Relaxed crystal structures

EuCuTeF (P4/nmm), relaxed in r2SCAN:
{"group": "P4/nmm", "origin": 2, "cell": {"a": 4.205, "c": 9.143}, "sites": [["Eu", "2c", 0.25, 0.25, 0.3493], ["Cu", "2a", 0.75, 0.25, 0], ["Te", "2c", 0.25, 0.25, 0.8231], ["F", "2b", 0.75, 0.25, 0.5]]}

EuF2 (P63/mmc), relaxed in r2SCAN:
{"group": "P6_3/mmc", "cell": {"a": 4.143, "c": 5.624}, "sites": [["Eu", "2c", "1/3", "2/3", 0.25], ["F", "2a", 0, 0, 0], ["F", "2d", "1/3", "2/3", 0.75]]}

EuF2 (P-62m), relaxed in r2SCAN:
{"group": "P-62m", "cell": {"a": 6.387, "c": 3.712}, "sites": [["Eu", "1b", 0, 0, 0.5], ["Eu", "2c", "1/3", "2/3", 0], ["F", "3f", 0.2571, 0, 0], ["F", "3g", 0.588, 0, 0.5]]}

Eu2TeF2 (I4/mmm), relaxed in r2SCAN:
{"group": "I4/mmm", "cell": {"a": 4.115, "c": 13.063}, "sites": [["Eu", "4e", 0, 0, 0.3572], ["Te", "2a", 0, 0, 0], ["F", "4d", 0, 0.5, 0.25]]}
